Relaxed structures: C2/c Pd5B2(201) on Fm-3m TaN(100)

2 cells of Pd5B2(201) on 9 of TaN(100), with [1-1-2] along [011]; the film is strained by +1.7% and −3.8% in the plane and +1.7% along its normal. The learned potential PET-MAD placed the film on the substrate, for up to three pairs of terminations. DFT then relaxed up to 6 Å on each side of the interface, with the rest of the substrate held and the rest of the film rigid, and the same atoms of each slab alone.

The interface (24 B, 54 N, 60 Pd and 54 Ta atoms), relaxed in r2SCAN+rVV10:
192
Lattice="-9.3095 0 0 -3.1032 -9.3095 0 0 0 38.4" pbc="T T F"
N -9.587 -6.307 7.142
N -6.484 -6.307 7.142
N -3.381 -6.307 7.142
N -9.587 -3.204 7.142
N -6.484 -3.204 7.142
N -3.381 -3.204 7.142
N -6.484 -0.101 7.142
N -3.381 -0.101 7.142
N -0.277 -0.101 7.142
Ta -11.14 -7.862 7.503
Ta -8.037 -7.862 7.503
Ta -4.934 -7.862 7.503
Ta -8.037 -4.759 7.503
Ta -4.934 -4.759 7.503
Ta -1.831 -4.759 7.503
Ta -8.037 -1.655 7.503
Ta -4.934 -1.655 7.503
Ta -1.831 -1.655 7.503
Ta -9.547 -6.285 9.428
Ta -6.444 -6.285 9.428
Ta -3.341 -6.285 9.428
Ta -9.547 -3.182 9.428
Ta -6.444 -3.182 9.428
Ta -3.341 -3.182 9.428
Ta -6.444 -0.079 9.428
Ta -3.341 -0.079 9.428
Ta -0.238 -0.079 9.428
N -11.098 -7.833 9.679
N -7.995 -7.833 9.679
N -4.892 -7.833 9.679
N -7.995 -4.73 9.679
N -4.892 -4.73 9.679
N -1.789 -4.73 9.679
N -7.995 -1.627 9.679
N -4.892 -1.627 9.679
N -1.789 -1.627 9.679
N -9.61 -6.299 11.683
N -6.507 -6.299 11.683
N -3.404 -6.299 11.683
N -9.61 -3.196 11.683
N -6.507 -3.196 11.683
N -3.404 -3.196 11.683
N -6.507 -0.093 11.683
N -3.404 -0.093 11.683
N -0.301 -0.093 11.683
Ta -11.154 -7.848 11.894
Ta -8.05 -7.848 11.894
Ta -4.947 -7.848 11.894
Ta -8.05 -4.745 11.894
Ta -4.947 -4.745 11.894
Ta -1.844 -4.745 11.894
Ta -8.05 -1.641 11.894
Ta -4.947 -1.641 11.894
Ta -1.844 -1.641 11.894
Ta -9.574 -6.461 13.929
Ta -6.309 -6.226 13.925
Ta -3.562 -6.222 13.905
Ta -6.641 -3.267 13.905
Ta -9.425 -3.216 13.931
Ta -0.184 -0.043 13.903
Ta -9.612 -9.232 14.002
N -4.953 -7.967 14.047
N -7.818 -7.836 13.964
N -1.823 -4.738 13.986
Ta -3.332 -3.005 13.969
N -5.132 -1.642 13.952
N -1.594 -1.634 14.031
Ta -3.344 -0.242 13.99
N -11.299 -7.693 14.056
N -8.066 -4.961 14.069
N -4.885 -4.493 14.1
N -7.963 -1.528 14.067
Ta -8.134 -7.939 16.102
N -9.57 -6.285 16.114
N -6.637 -6.338 16.131
Ta -1.801 -4.705 16.144
N -6.359 -3.135 16.134
Ta -4.858 -1.524 16.078
Ta -11.033 -7.902 16.166
Ta -4.902 -7.613 16.189
N -3.275 -6.258 16.201
Ta -8.007 -4.647 16.226
N -9.655 -3.182 16.218
Ta -8.055 -1.826 16.23
Ta -1.888 -1.591 16.173
N -0.252 -0.074 16.17
N -6.388 -9.282 16.285
Ta -4.975 -4.814 16.279
N -3.404 -3.188 16.27
N -6.561 -0.2 16.275
N -8.197 -7.847 18.172
N -4.783 -7.841 18.225
N -1.758 -4.804 18.218
N -4.917 -1.557 18.167
N -11.077 -7.79 18.265
Ta -6.357 -6.127 18.326
N -8.177 -4.813 18.291
N -8.052 -1.661 18.297
N -1.758 -1.631 18.259
N -4.745 -4.742 18.441
Ta -6.502 -3.299 18.364
Ta -3.386 -3.158 18.575
Ta -3.496 -0.002 18.621
Ta -3.297 -6.326 18.846
Ta -0.184 -0.121 18.806
Ta -6.462 -0.093 18.913
Ta -9.581 -6.271 18.977
Ta -9.582 -3.238 18.959
Pd -5.042 -2.228 20.56
B -7.895 -9.264 20.692
Pd -6.716 -7.259 20.669
B -11.277 -9.083 20.778
Pd -4.531 -5.085 20.926
B -9.697 -4.522 20.882
Pd -3.905 -7.875 20.974
Pd -7.702 -3.439 20.975
Pd -2.283 -3.267 20.962
Pd -2.75 -0.541 21.008
Pd -9.49 -7.908 21.115
Pd -11.253 -5.93 21.244
B -6.568 -5.223 21.319
Pd -9.47 -1.381 21.316
Pd -8.397 -5.733 22.292
Pd -6.81 -1.089 22.265
B -3.515 -6.494 22.722
B -1.926 -1.897 22.687
Pd -7.572 -8.688 22.917
Pd -11.473 -8.191 23.006
Pd -5.573 -6.619 23.019
Pd -5.985 -3.921 22.956
Pd -9.846 -3.55 22.982
Pd -4.005 -2.007 23.032
B -7.711 -2.741 23.154
B -9.174 -7.434 23.319
Pd -4.757 -9.253 23.482
Pd -3.183 -4.596 23.478
Pd -10.357 -6.067 24.392
Pd -8.788 -1.414 24.389
B -5.819 -7.867 24.775
B -4.254 -3.2 24.782
Pd -9.598 -8.748 24.907
Pd -3.733 -7.058 24.923
Pd -7.604 -6.754 24.941
Pd -8.014 -4.067 24.892
Pd -2.136 -2.411 24.91
Pd -6.051 -2.086 24.974
B -11.689 -8.766 25.179
B -10.106 -4.13 25.207
Pd -5.321 -4.871 25.509
Pd -3.77 -0.235 25.496
Pd -2.612 -4.71 26.344
Pd -1.061 -0.056 26.344
B -7.135 -5.428 26.614
B -5.584 -0.773 26.614
Pd -11.235 -7.502 26.878
Pd -5.754 -7.184 26.896
Pd -9.248 -5.532 26.928
Pd -9.684 -2.847 26.878
Pd -4.202 -2.529 26.896
Pd -7.697 -0.878 26.928
B -3.72 -6.355 27.053
B -2.169 -1.7 27.053
Pd -8.498 -8.16 27.433
Pd -6.947 -3.506 27.433
Pd -4.721 -4.921 28.351
Pd -3.169 -0.266 28.351
B -9.478 -6.7 28.746
B -7.927 -2.045 28.746
Pd -3.925 -7.551 28.837
Pd -7.362 -6.057 28.772
Pd -2.374 -2.896 28.837
Pd -5.81 -1.402 28.772
Pd -1.937 -5.594 28.928
Pd -0.386 -0.94 28.928
B -5.92 -7.751 29.398
B -4.368 -3.096 29.398
Pd -10.371 -8.403 29.551
Pd -8.819 -3.748 29.551
B -2.99 -8.941 30.52
Pd -7.756 -8.189 30.462
B -1.438 -4.286 30.52
Pd -6.204 -3.534 30.462
B -7.459 -5.149 30.657
B -5.907 -0.494 30.657
Pd -5.034 -9.007 30.925
Pd -5.659 -6.242 30.867
Pd -9.382 -5.98 30.88
Pd -3.482 -4.353 30.925
Pd -4.108 -1.587 30.867
Pd -7.831 -1.326 30.88
Pd -2.808 -7.084 31.276
Pd -1.257 -2.429 31.276

The slab of Fm-3m TaN(100) alone (54 N and 54 Ta atoms), relaxed in r2SCAN+rVV10:
108
Lattice="-9.3095 0 0 -3.1032 -9.3095 0 0 0 25.6" pbc="T T F"
N -9.587 -6.307 7.026
N -6.484 -6.307 7.026
N -3.381 -6.307 7.026
N -9.587 -3.204 7.026
N -6.484 -3.204 7.026
N -3.381 -3.204 7.026
N -6.484 -0.101 7.026
N -3.381 -0.101 7.026
N -0.277 -0.101 7.026
Ta -11.14 -7.862 7.387
Ta -8.037 -7.862 7.387
Ta -4.934 -7.862 7.387
Ta -8.037 -4.759 7.387
Ta -4.934 -4.759 7.387
Ta -1.831 -4.759 7.387
Ta -8.037 -1.655 7.387
Ta -4.934 -1.655 7.387
Ta -1.831 -1.655 7.387
Ta -9.547 -6.285 9.312
Ta -6.444 -6.285 9.312
Ta -3.341 -6.285 9.312
Ta -9.547 -3.182 9.312
Ta -6.444 -3.182 9.312
Ta -3.341 -3.182 9.312
Ta -6.444 -0.079 9.312
Ta -3.341 -0.079 9.312
Ta -0.238 -0.079 9.312
N -11.098 -7.833 9.563
N -7.995 -7.833 9.563
N -4.892 -7.833 9.563
N -7.995 -4.73 9.563
N -4.892 -4.73 9.563
N -1.789 -4.73 9.563
N -7.995 -1.627 9.563
N -4.892 -1.627 9.563
N -1.789 -1.627 9.563
N -9.61 -6.299 11.567
N -6.507 -6.299 11.567
N -3.404 -6.299 11.567
N -9.61 -3.196 11.567
N -6.507 -3.196 11.567
N -3.404 -3.196 11.567
N -6.507 -0.093 11.567
N -3.404 -0.093 11.567
N -0.301 -0.093 11.567
Ta -11.154 -7.848 11.778
Ta -8.05 -7.848 11.778
Ta -4.947 -7.848 11.778
Ta -8.05 -4.745 11.778
Ta -4.947 -4.745 11.778
Ta -1.844 -4.745 11.778
Ta -8.05 -1.641 11.778
Ta -4.947 -1.641 11.778
Ta -1.844 -1.641 11.778
Ta -9.29 -9.217 13.749
Ta -6.201 -9.203 13.744
Ta -3.093 -9.217 13.743
Ta -9.302 -6.112 13.744
Ta -6.189 -6.113 13.748
Ta -3.094 -6.102 13.746
Ta -9.296 -3.004 13.748
Ta -6.2 -3.001 13.744
Ta -3.087 -3.012 13.745
N -10.856 -7.669 14.017
N -7.753 -7.657 14.021
N -4.642 -7.666 14.02
N -7.749 -4.566 14.018
N -4.654 -4.556 14.021
N -1.539 -4.559 14.023
N -7.749 -1.452 14.022
N -4.643 -1.465 14.02
N -1.551 -1.458 14.019
N -9.389 -9.286 16.011
N -6.29 -9.279 16.008
N -3.184 -9.286 16.008
N -9.391 -6.182 16.008
N -6.283 -6.186 16.01
N -3.188 -6.177 16.008
N -9.39 -3.078 16.012
N -6.291 -3.072 16.01
N -3.179 -3.083 16.012
Ta -10.944 -7.726 16.223
Ta -7.844 -7.726 16.227
Ta -4.729 -7.733 16.226
Ta -7.832 -4.628 16.224
Ta -4.742 -4.621 16.226
Ta -1.628 -4.63 16.229
Ta -7.842 -1.519 16.228
Ta -4.726 -1.527 16.225
Ta -1.636 -1.517 16.225
Ta -9.282 -9.205 18.145
Ta -6.189 -9.2 18.145
Ta -3.076 -9.204 18.145
Ta -9.289 -6.099 18.145
Ta -6.182 -6.097 18.145
Ta -3.083 -6.093 18.144
Ta -9.288 -2.994 18.145
Ta -6.19 -2.995 18.146
Ta -3.081 -2.993 18.148
N -10.853 -7.659 18.533
N -7.748 -7.656 18.535
N -4.645 -7.66 18.532
N -7.751 -4.555 18.537
N -4.647 -4.554 18.536
N -1.543 -4.554 18.537
N -7.748 -1.452 18.538
N -4.646 -1.454 18.539
N -1.544 -1.452 18.536

The strained slab of C2/c Pd5B2(201) alone (24 B and 60 Pd atoms), relaxed in r2SCAN+rVV10:
84
Lattice="-9.3095 0 0 -3.1032 -9.3095 0 0 0 24" pbc="T T F"
Pd -6.561 -6.99 6.666
Pd -5.009 -2.334 6.666
Pd -4.323 -5.071 7.043
Pd -2.77 -0.416 7.045
Pd -9.311 -8.062 7.054
Pd -3.716 -7.81 7.07
Pd -7.76 -3.408 7.054
Pd -2.165 -3.155 7.071
B -11.222 -8.911 7.254
B -9.671 -4.256 7.253
B -6.379 -5.108 7.352
B -4.826 -0.452 7.351
Pd -10.909 -5.86 7.54
Pd -9.357 -1.205 7.542
Pd -8.257 -5.648 8.421
Pd -6.705 -0.994 8.422
B -3.463 -6.364 8.618
B -1.911 -1.71 8.621
Pd -7.46 -8.479 8.978
Pd -5.909 -3.824 8.977
Pd -11.343 -8.043 9.14
Pd -5.48 -6.511 9.121
Pd -9.791 -3.389 9.141
Pd -3.929 -1.857 9.121
B -9.207 -7.355 9.205
B -7.656 -2.7 9.204
Pd -4.676 -9.155 9.59
Pd -3.125 -4.501 9.59
Pd -10.226 -5.929 10.476
Pd -8.674 -1.274 10.476
B -5.708 -7.733 10.872
B -4.156 -3.078 10.873
Pd -9.471 -8.592 10.983
Pd -3.626 -6.928 11.025
Pd -7.919 -3.937 10.983
Pd -2.075 -2.274 11.025
Pd -7.506 -6.622 11.067
Pd -5.955 -1.968 11.067
B -11.571 -8.659 11.326
B -10.019 -4.004 11.326
Pd -5.242 -4.751 11.568
Pd -3.691 -0.096 11.569
Pd -4.063 -9.238 12.435
Pd -2.512 -4.583 12.435
B -7.035 -5.301 12.705
B -5.483 -0.646 12.705
Pd -11.135 -7.375 12.97
Pd -5.654 -7.057 12.987
Pd -9.148 -5.405 13.019
Pd -9.583 -2.72 12.97
Pd -4.102 -2.402 12.987
Pd -7.596 -0.751 13.019
B -3.62 -6.228 13.144
B -2.068 -1.573 13.144
Pd -8.398 -8.033 13.524
Pd -6.846 -3.378 13.524
Pd -4.62 -4.794 14.442
Pd -3.069 -0.139 14.442
B -9.378 -6.573 14.837
B -7.826 -1.918 14.837
Pd -3.825 -7.424 14.928
Pd -7.261 -5.93 14.863
Pd -2.273 -2.769 14.928
Pd -5.71 -1.275 14.863
Pd -1.837 -5.467 15.02
Pd -0.285 -0.813 15.02
B -5.819 -7.624 15.489
B -4.267 -2.969 15.489
Pd -10.271 -8.276 15.643
Pd -8.719 -3.621 15.643
B -12.199 -8.814 16.611
Pd -7.655 -8.062 16.553
B -10.647 -4.159 16.611
Pd -6.104 -3.408 16.553
B -7.358 -5.022 16.748
B -5.807 -0.367 16.748
Pd -4.934 -8.88 17.016
Pd -5.559 -6.115 16.958
Pd -9.282 -5.853 16.971
Pd -3.382 -4.226 17.016
Pd -4.007 -1.46 16.958
Pd -7.73 -1.199 16.971
Pd -2.708 -6.957 17.368
Pd -1.156 -2.302 17.368

The interface (24 B, 54 N, 60 Pd and 54 Ta atoms), relaxed in r2SCAN+rVV10:
192
Lattice="-9.3095 0 0 -3.1032 -9.3095 0 0 0 38.4" pbc="T T F"
N -9.587 -6.307 6.832
N -6.484 -6.307 6.832
N -3.381 -6.307 6.832
N -9.587 -3.204 6.832
N -6.484 -3.204 6.832
N -3.381 -3.204 6.832
N -6.484 -0.101 6.832
N -3.381 -0.101 6.832
N -0.277 -0.101 6.832
Ta -11.14 -7.862 7.194
Ta -8.037 -7.862 7.194
Ta -4.934 -7.862 7.194
Ta -8.037 -4.759 7.194
Ta -4.934 -4.759 7.194
Ta -1.831 -4.759 7.194
Ta -8.037 -1.655 7.194
Ta -4.934 -1.655 7.194
Ta -1.831 -1.655 7.194
Ta -9.547 -6.285 9.119
Ta -6.444 -6.285 9.119
Ta -3.341 -6.285 9.119
Ta -9.547 -3.182 9.119
Ta -6.444 -3.182 9.119
Ta -3.341 -3.182 9.119
Ta -6.444 -0.079 9.119
Ta -3.341 -0.079 9.119
Ta -0.238 -0.079 9.119
N -11.098 -7.833 9.37
N -7.995 -7.833 9.37
N -4.892 -7.833 9.37
N -7.995 -4.73 9.37
N -4.892 -4.73 9.37
N -1.789 -4.73 9.37
N -7.995 -1.627 9.37
N -4.892 -1.627 9.37
N -1.789 -1.627 9.37
N -9.61 -6.299 11.374
N -6.507 -6.299 11.374
N -3.404 -6.299 11.374
N -9.61 -3.196 11.374
N -6.507 -3.196 11.374
N -3.404 -3.196 11.374
N -6.507 -0.093 11.374
N -3.404 -0.093 11.374
N -0.301 -0.093 11.374
Ta -11.154 -7.848 11.585
Ta -8.05 -7.848 11.585
Ta -4.947 -7.848 11.585
Ta -8.05 -4.745 11.585
Ta -4.947 -4.745 11.585
Ta -1.844 -4.745 11.585
Ta -8.05 -1.641 11.585
Ta -4.947 -1.641 11.585
Ta -1.844 -1.641 11.585
Ta -6.308 -9.278 13.565
Ta -3.375 -9.274 13.596
Ta -6.51 -6.259 13.604
Ta -3.349 -6.274 13.607
Ta -9.465 -6.178 13.63
Ta -9.67 -3.297 13.603
Ta -3.273 -3.194 13.569
Ta -6.395 -2.984 13.622
N -8.051 -7.917 13.743
N -11.001 -7.787 13.716
N -7.897 -4.556 13.745
N -8.199 -1.672 13.672
N -4.697 -1.543 13.718
Ta -6.48 -0.203 13.673
N -4.929 -4.675 13.773
N -1.754 -1.599 13.81
N -4.899 -7.699 13.892
N -1.845 -4.816 13.883
N -6.469 -3.179 15.803
N -3.382 -3.156 15.803
N -9.463 -3.136 15.793
Ta -7.918 -1.526 15.807
N -0.297 -0.152 15.828
N -9.475 -9.304 15.926
Ta -11.165 -7.916 15.898
Ta -8.017 -7.621 15.911
N -3.297 -6.259 15.877
N -9.714 -6.25 15.9
N -6.349 -6.231 15.889
Ta -8.051 -4.774 15.896
Ta -4.963 -1.639 15.851
N -3.376 -0.049 15.894
Ta -4.868 -4.723 16.039
Ta -4.848 -7.84 16.12
Ta -1.789 -1.714 16.051
Ta -1.787 -4.606 16.162
N -7.905 -4.489 17.924
N -4.947 -1.709 17.924
N -7.932 -1.602 17.866
N -8.065 -7.968 17.97
N -11.045 -7.837 17.965
Ta -9.664 -3.163 18.044
Ta -6.411 -9.289 18.084
Ta -3.39 -9.278 18.086
Ta -3.532 -6.277 18.129
N -4.931 -4.511 18.102
Ta -9.446 -6.344 18.183
Ta -6.622 -6.257 18.165
N -2.093 -4.581 18.224
N -2.01 -1.623 18.195
N -5.024 -7.773 18.354
Ta -6.47 -0.127 18.584
Ta -6.484 -3.056 18.697
Ta -3.448 -3.034 18.912
B -8.123 -6.104 20.315
Pd -9.989 -4.89 20.377
Pd -1.136 -2.12 20.521
B -6.543 -1.439 20.469
Pd -2.798 -6.704 20.594
Pd -6.211 -5.212 20.574
Pd -4.517 -0.514 20.568
Pd -8.425 -0.25 20.576
Pd -9.443 -7.679 20.833
B -4.825 -6.876 20.985
Pd -7.864 -3.019 21.008
B -3.207 -2.228 20.98
Pd -5.149 -2.959 21.388
Pd -6.722 -7.543 21.591
B -9.67 -3.473 22.14
B -11.178 -8.209 22.204
Pd -4.012 -8.372 22.345
Pd -2.435 -3.761 22.295
Pd -4.389 -5.635 22.549
Pd -8.299 -5.25 22.488
Pd -6.607 -0.566 22.51
Pd -2.792 -1.027 22.588
B -7.561 -9.082 22.753
B -6.027 -4.347 22.763
Pd -10.889 -6.278 23.029
Pd -9.325 -1.59 23.05
Pd -8.705 -7.693 23.881
Pd -7.179 -3.043 23.891
B -2.669 -4.814 24.253
B -1.106 -0.164 24.266
Pd -11.434 -8.694 24.363
Pd -5.955 -8.297 24.413
Pd -6.423 -5.649 24.43
Pd -9.914 -4.036 24.36
Pd -4.406 -3.632 24.391
Pd -4.837 -0.986 24.472
B -8.525 -5.746 24.692
B -6.941 -1.108 24.719
Pd -3.692 -6.486 25.044
Pd -2.121 -1.828 25.085
Pd -10.309 -6.316 25.859
Pd -8.757 -1.662 25.859
B -5.524 -7.033 26.134
B -3.973 -2.378 26.134
Pd -9.626 -9.105 26.363
Pd -4.162 -8.781 26.4
Pd -7.627 -7.134 26.435
Pd -8.075 -4.451 26.363
Pd -2.61 -4.126 26.4
Pd -6.075 -2.479 26.435
B -11.421 -7.974 26.553
B -9.869 -3.32 26.553
Pd -5.314 -5.098 26.93
Pd -3.762 -0.443 26.93
Pd -3.103 -6.544 27.823
Pd -1.551 -1.889 27.823
B -7.886 -8.342 28.227
B -6.335 -3.687 28.227
Pd -11.631 -9.165 28.342
Pd -5.745 -7.638 28.329
Pd -10.079 -4.51 28.342
Pd -4.194 -2.983 28.329
Pd -9.653 -7.21 28.414
Pd -8.101 -2.556 28.414
Pd -7.334 -5.415 28.904
B -2.763 -4.7 28.876
Pd -5.782 -0.76 28.904
B -1.212 -0.046 28.876
Pd -4.58 -5.229 29.863
Pd -3.028 -0.574 29.863
B -9.138 -5.983 30.104
B -7.586 -1.328 30.104
Pd -7.841 -7.723 30.347
Pd -6.289 -3.069 30.347
Pd -4.027 -7.924 30.412
B -5.848 -6.883 30.359
Pd -11.19 -6.02 30.411
Pd -2.475 -3.269 30.412
B -4.296 -2.229 30.359
Pd -9.638 -1.365 30.411
Pd -10.497 -8.767 30.828
Pd -8.945 -4.112 30.828
Pd -6.687 -5.565 31.61
Pd -5.136 -0.91 31.61

The strained slab of C2/c Pd5B2(201) alone (24 B and 60 Pd atoms), relaxed in r2SCAN+rVV10:
84
Lattice="-9.3095 0 0 -3.1032 -9.3095 0 0 0 25.6" pbc="T T F"
Pd -9.703 -4.772 7.204
Pd -8.151 -0.117 7.204
Pd -2.659 -6.573 7.349
Pd -6.076 -5.055 7.338
Pd -1.108 -1.917 7.349
Pd -4.524 -0.4 7.338
B -7.953 -5.924 7.451
B -6.401 -1.269 7.451
B -4.692 -6.762 7.724
B -3.141 -2.107 7.724
Pd -9.242 -7.478 7.774
Pd -7.691 -2.824 7.773
Pd -6.562 -7.356 8.527
Pd -5.011 -2.701 8.527
B -11.144 -7.986 8.757
B -9.592 -3.331 8.756
Pd -3.887 -8.305 9.046
Pd -2.335 -3.65 9.046
Pd -4.288 -5.556 9.327
Pd -2.737 -0.901 9.327
Pd -8.146 -5.042 9.35
Pd -6.595 -0.388 9.35
B -7.536 -8.985 9.46
B -5.984 -4.33 9.46
Pd -10.782 -6.172 9.829
Pd -9.23 -1.517 9.829
Pd -8.586 -7.565 10.674
Pd -7.034 -2.91 10.674
B -2.552 -4.701 11.006
B -1 -0.046 11.006
Pd -11.376 -8.563 11.17
Pd -5.827 -8.18 11.191
Pd -6.302 -5.52 11.241
Pd -9.824 -3.908 11.17
Pd -4.276 -3.525 11.19
Pd -4.75 -0.866 11.241
B -8.415 -5.633 11.515
B -6.863 -0.978 11.515
Pd -3.588 -6.353 11.835
Pd -2.036 -1.698 11.835
Pd -10.208 -6.2 12.643
Pd -8.657 -1.546 12.643
B -5.424 -6.917 12.918
B -3.872 -2.262 12.918
Pd -9.526 -8.989 13.147
Pd -7.974 -4.335 13.147
Pd -4.061 -8.665 13.184
Pd -7.526 -7.018 13.219
Pd -2.51 -4.011 13.184
Pd -5.975 -2.363 13.219
B -11.32 -7.858 13.337
B -9.769 -3.204 13.337
Pd -5.214 -4.982 13.714
Pd -3.662 -0.327 13.714
Pd -3.002 -6.428 14.607
Pd -1.451 -1.773 14.607
B -7.786 -8.226 15.011
B -6.234 -3.571 15.011
Pd -11.531 -9.049 15.126
Pd -5.645 -7.522 15.113
Pd -9.979 -4.394 15.126
Pd -4.093 -2.867 15.113
Pd -9.552 -7.094 15.198
Pd -8.001 -2.44 15.198
B -4.214 -9.239 15.66
Pd -7.233 -5.298 15.688
B -2.663 -4.584 15.66
Pd -5.682 -0.644 15.688
Pd -4.479 -5.113 16.647
Pd -2.928 -0.458 16.647
B -9.037 -5.867 16.888
B -7.486 -1.212 16.888
Pd -7.74 -7.607 17.131
B -5.747 -6.767 17.143
Pd -6.189 -2.953 17.131
B -4.196 -2.113 17.143
Pd -3.926 -7.808 17.196
Pd -11.089 -5.904 17.195
Pd -2.375 -3.153 17.196
Pd -9.538 -1.25 17.195
Pd -10.396 -8.651 17.613
Pd -8.845 -3.996 17.613
Pd -6.587 -5.449 18.394
Pd -5.035 -0.794 18.394

The interface (24 B, 54 N, 60 Pd and 54 Ta atoms), relaxed in r2SCAN+rVV10:
192
Lattice="-9.3095 0 0 -3.1032 -9.3095 0 0 0 38.4" pbc="T T F"
N -9.587 -6.307 7.165
N -6.484 -6.307 7.165
N -3.381 -6.307 7.165
N -9.587 -3.204 7.165
N -6.484 -3.204 7.165
N -3.381 -3.204 7.165
N -6.484 -0.101 7.165
N -3.381 -0.101 7.165
N -0.277 -0.101 7.165
Ta -11.14 -7.862 7.527
Ta -8.037 -7.862 7.527
Ta -4.934 -7.862 7.527
Ta -8.037 -4.759 7.527
Ta -4.934 -4.759 7.527
Ta -1.831 -4.759 7.527
Ta -8.037 -1.655 7.527
Ta -4.934 -1.655 7.527
Ta -1.831 -1.655 7.527
Ta -9.547 -6.285 9.452
Ta -6.444 -6.285 9.452
Ta -3.341 -6.285 9.452
Ta -9.547 -3.182 9.452
Ta -6.444 -3.182 9.452
Ta -3.341 -3.182 9.452
Ta -6.444 -0.079 9.452
Ta -3.341 -0.079 9.452
Ta -0.238 -0.079 9.452
N -11.098 -7.833 9.703
N -7.995 -7.833 9.703
N -4.892 -7.833 9.703
N -7.995 -4.73 9.703
N -4.892 -4.73 9.703
N -1.789 -4.73 9.703
N -7.995 -1.627 9.703
N -4.892 -1.627 9.703
N -1.789 -1.627 9.703
N -9.61 -6.299 11.707
N -6.507 -6.299 11.707
N -3.404 -6.299 11.707
N -9.61 -3.196 11.707
N -6.507 -3.196 11.707
N -3.404 -3.196 11.707
N -6.507 -0.093 11.707
N -3.404 -0.093 11.707
N -0.301 -0.093 11.707
Ta -11.154 -7.848 11.918
Ta -8.05 -7.848 11.918
Ta -4.947 -7.848 11.918
Ta -8.05 -4.745 11.918
Ta -4.947 -4.745 11.918
Ta -1.844 -4.745 11.918
Ta -8.05 -1.641 11.918
Ta -4.947 -1.641 11.918
Ta -1.844 -1.641 11.918
Ta -9.651 -6.404 13.919
Ta -3.308 -6.372 13.902
Ta -6.503 -3.39 13.924
Ta -9.618 -3.122 13.919
Ta -3.238 -3.07 13.95
Ta -0.222 -0.076 13.932
Ta -6.43 -6.148 14.019
N -4.711 -4.694 14.036
N -5.003 -1.787 14.048
Ta -3.422 -0.166 13.962
Ta -6.377 -0.059 13.961
N -4.979 -7.864 14.056
N -7.927 -7.747 14.071
N -8.208 -4.808 14.086
N -1.803 -4.742 14.141
N -7.939 -1.655 14.062
N -11.102 -7.938 14.217
N -1.751 -1.532 14.254
N -3.342 -6.177 16.118
N -6.329 -3.116 16.105
Ta -8.055 -8.047 16.235
Ta -4.761 -7.777 16.242
N -6.534 -6.413 16.229
N -9.513 -6.317 16.235
Ta -4.996 -4.784 16.181
N -9.59 -3.227 16.223
N -3.396 -3.199 16.173
Ta -4.869 -1.496 16.215
N -6.572 -0.129 16.162
N -3.216 -0.015 16.22
Ta -7.949 -4.686 16.25
Ta -7.987 -1.757 16.255
N -0.236 -0.144 16.274
Ta -1.8 -4.76 16.408
Ta -11.205 -7.797 16.457
Ta -1.817 -1.664 16.505
N -8.16 -8.11 18.275
N -4.942 -7.824 18.338
N -4.771 -4.784 18.29
Ta -6.538 -3.353 18.287
N -4.973 -1.586 18.314
Ta -6.364 -6.088 18.364
N -8.131 -4.816 18.369
Ta -3.223 -3.279 18.435
N -7.96 -1.633 18.361
Ta -3.279 -0.264 18.424
Ta -3.259 -6.46 18.477
Ta -9.662 -6.409 18.463
Ta -9.607 -3.191 18.517
N -10.997 -8.079 18.576
Ta -0.246 -0.142 18.599
N -1.761 -4.812 18.651
N -1.773 -1.704 18.814
Ta -6.469 -0.209 19.197
Pd -7.552 -7.406 20.206
Pd -5.634 -2.597 20.484
Pd -5.185 -8.743 20.889
Pd -3.596 -4.162 20.994
Pd -3.111 -6.801 21.153
Pd -6.421 -5.126 21.225
Pd -10.152 -4.87 21.155
Pd -1.501 -2.182 21.172
B -6.852 -1.097 21.32
Pd -8.74 -0.222 21.26
B -8.41 -6.008 21.462
Pd -4.725 -0.387 21.547
Pd -9.82 -7.616 21.629
B -5.132 -6.775 21.59
Pd -8.057 -2.899 21.681
B -3.545 -2.22 21.765
Pd -6.858 -7.304 22.847
B -9.83 -3.388 22.761
B -11.346 -8.172 23.089
Pd -5.219 -2.733 23.063
Pd -4.593 -5.542 23.271
Pd -8.506 -5.089 23.346
Pd -2.876 -0.907 23.34
Pd -4.085 -8.218 23.376
Pd -2.5 -3.584 23.425
Pd -6.899 -0.508 23.357
B -6.367 -4.437 23.508
B -7.694 -9.046 23.678
Pd -11.123 -6.214 23.766
Pd -9.496 -1.585 23.826
Pd -8.92 -7.673 24.74
Pd -7.359 -3.053 24.804
B -2.73 -4.847 25.221
B -1.211 -0.192 25.17
Pd -11.568 -8.686 25.31
Pd -6.605 -5.679 25.271
Pd -10.019 -4.023 25.349
Pd -5.03 -1.03 25.309
Pd -6.102 -8.378 25.376
Pd -4.544 -3.773 25.445
B -8.687 -5.738 25.592
B -7.123 -1.108 25.623
Pd -3.897 -6.512 25.854
Pd -2.326 -1.844 25.901
Pd -10.505 -6.339 26.676
Pd -8.953 -1.685 26.676
B -5.675 -7.06 27.01
B -4.123 -2.405 27.01
Pd -9.84 -9.177 27.338
Pd -7.805 -7.191 27.259
Pd -8.288 -4.522 27.338
Pd -6.253 -2.537 27.259
Pd -4.257 -8.796 27.352
Pd -2.705 -4.141 27.352
B -11.557 -7.969 27.52
B -10.006 -3.314 27.52
Pd -5.523 -5.138 27.844
Pd -3.971 -0.483 27.844
Pd -3.312 -6.509 28.717
Pd -1.761 -1.855 28.717
B -8.105 -8.327 29.048
B -6.554 -3.672 29.048
Pd -5.968 -7.66 29.151
Pd -9.806 -7.116 29.185
Pd -4.416 -3.005 29.151
Pd -8.254 -2.461 29.185
Pd -11.743 -9.022 29.484
Pd -10.191 -4.367 29.484
B -2.925 -4.717 29.809
B -1.373 -0.062 29.809
Pd -7.457 -5.277 30.044
Pd -5.905 -0.622 30.044
B -9.348 -5.889 30.764
Pd -4.8 -5.157 30.828
B -7.796 -1.234 30.764
Pd -3.248 -0.503 30.828
B -6.101 -6.733 31.035
B -4.549 -2.079 31.035
Pd -8.001 -7.58 31.186
Pd -2.065 -6.081 31.219
Pd -6.45 -2.925 31.186
Pd -0.513 -1.426 31.219
Pd -4.354 -7.869 31.294
Pd -2.803 -3.214 31.294
